Relaxed crystal structures

PrAg2Ge2 (I4/mmm), relaxed in r2SCAN:
{"group": "I4/mmm", "cell": {"a": 4.312, "c": 11.031}, "sites": [["Pr", "2a", 0, 0, 0], ["Ag", "4d", 0, 0.5, 0.25], ["Ge", "4e", 0, 0, 0.3893]]}

PrCoGe (P4/nmm), relaxed in r2SCAN:
{"group": "P4/nmm", "origin": 2, "cell": {"a": 4.249, "c": 6.764}, "sites": [["Pr", "2c", 0.25, 0.25, 0.693], ["Co", "2a", 0.75, 0.25, 0], ["Ge", "2c", 0.25, 0.25, 0.1869]]}

PrRhGe (P4/nmm), relaxed in r2SCAN:
{"group": "P4/nmm", "origin": 2, "cell": {"a": 4.196, "c": 7.231}, "sites": [["Pr", "2c", 0.25, 0.25, 0.6783], ["Rh", "2a", 0.75, 0.25, 0], ["Ge", "2c", 0.25, 0.25, 0.1965]]}

PrZrGe (I4/mmm), relaxed in r2SCAN:
{"group": "I4/mmm", "cell": {"a": 4.275, "c": 16.562}, "sites": [["Pr", "4e", 0, 0, 0.3226], ["Zr", "4c", 0, 0.5, 0], ["Ge", "4e", 0, 0, 0.1209]]}

PrOsGe (P4/nmm), relaxed in r2SCAN:
{"group": "P4/nmm", "origin": 2, "cell": {"a": 4.291, "c": 7.059}, "sites": [["Pr", "2c", 0.25, 0.25, 0.6855], ["Os", "2a", 0.75, 0.25, 0], ["Ge", "2c", 0.25, 0.25, 0.1881]]}

PrNiGe (P4/nmm), relaxed in PBEsol:
{"group": "P4/nmm", "origin": 2, "cell": {"a": 4.191, "c": 6.696}, "sites": [["Pr", "2c", 0.25, 0.25, 0.688], ["Ni", "2a", 0.75, 0.25, 0], ["Ge", "2c", 0.25, 0.25, 0.1859]]}

PrNiGe (I41md), relaxed in PBEsol:
{"group": "I4_1md", "cell": {"a": 4.132, "c": 13.992}, "sites": [["Pr", "4a", 0, 0, 0], ["Ni", "4a", 0, 0, 0.5888], ["Ge", "4a", 0, 0, 0.4195]]}
